Relaxed structures from a DFT study of the B20 CoSi(001) / 7.8 Cl atoms per nm² / B20 CoSi(001) junction

They can include metastable forms and reference structures, such as a clean host or a free molecule. Learned potentials proposed many of the starting structures, and made any amorphous part.

One of the parted halves (Cl3Co40Si40, net moment 0.2 μB), relaxed in r2SCAN with the first 32 atoms held:
83
Lattice="8.7648 0 0 0 8.7648 0 0 0 38" pbc="T T F"
Si 2.239 1.814 27.142
Si 6.621 1.814 27.142
Co 3.107 4.052 27.095
Co 7.489 4.052 27.095
Si 2.239 6.196 27.142
Si 6.621 6.196 27.142
Co 3.107 8.435 27.095
Co 7.489 8.435 27.095
Co 0.001 1.861 28.01
Co 4.383 1.861 28.01
Si 0.868 4.005 27.962
Si 5.251 4.005 27.962
Co 0.001 6.244 28.01
Co 4.383 6.244 28.01
Si 0.868 8.388 27.962
Si 5.251 8.388 27.962
Co 2.192 0.946 29.286
Co 6.574 0.946 29.286
Si 3.059 3.185 29.333
Si 7.442 3.185 29.333
Co 2.192 5.329 29.286
Co 6.574 5.329 29.286
Si 3.059 7.567 29.333
Si 7.442 7.567 29.333
Si 0.048 0.994 30.154
Si 4.43 0.994 30.154
Co 0.915 3.138 30.201
Co 5.298 3.138 30.201
Si 0.048 5.376 30.154
Si 4.43 5.376 30.154
Co 0.915 7.52 30.201
Co 5.298 7.52 30.201
Cl 3.036 4.119 18.622
Cl 3.001 8.517 18.61
Cl 7.379 8.458 18.618
Co 2.201 0.924 20.516
Co 6.611 0.967 20.496
Co 2.202 5.305 20.52
Si 3.077 7.425 20.543
Si 7.457 7.384 20.545
Si 3.087 3.04 20.555
Si 7.462 3.154 20.57
Co 6.576 5.27 20.62
Si 0.012 5.31 21.153
Si 0.057 0.989 21.296
Si 4.454 0.986 21.288
Si 4.438 5.385 21.3
Co 0.93 3.102 21.467
Co 5.297 3.111 21.453
Co 0.911 7.466 21.456
Co 5.291 7.512 21.459
Co 7.501 8.42 22.646
Si 6.64 1.81 22.738
Co 3.121 4.042 22.665
Co 7.502 4.037 22.736
Si 2.228 6.169 22.749
Co 3.115 8.421 22.655
Si 2.238 1.787 22.76
Si 6.603 6.179 22.762
Si 0.87 8.382 23.549
Co 4.371 1.867 23.598
Co 8.76 1.859 23.619
Si 0.875 4.009 23.561
Si 5.255 4.011 23.562
Co 8.734 6.245 23.605
Co 4.362 6.254 23.612
Si 5.257 8.396 23.552
Co 2.194 0.937 24.899
Co 6.58 0.941 24.891
Si 3.059 3.18 24.942
Co 2.193 5.323 24.896
Co 6.58 5.325 24.908
Si 3.056 7.566 24.941
Si 7.44 7.568 24.94
Si 7.441 3.176 24.954
Si 0.052 0.986 25.758
Si 4.433 0.991 25.75
Co 0.918 3.135 25.808
Co 5.293 3.138 25.806
Si 0.051 5.372 25.756
Si 4.431 5.376 25.756
Co 0.914 7.517 25.801
Co 5.296 7.524 25.802
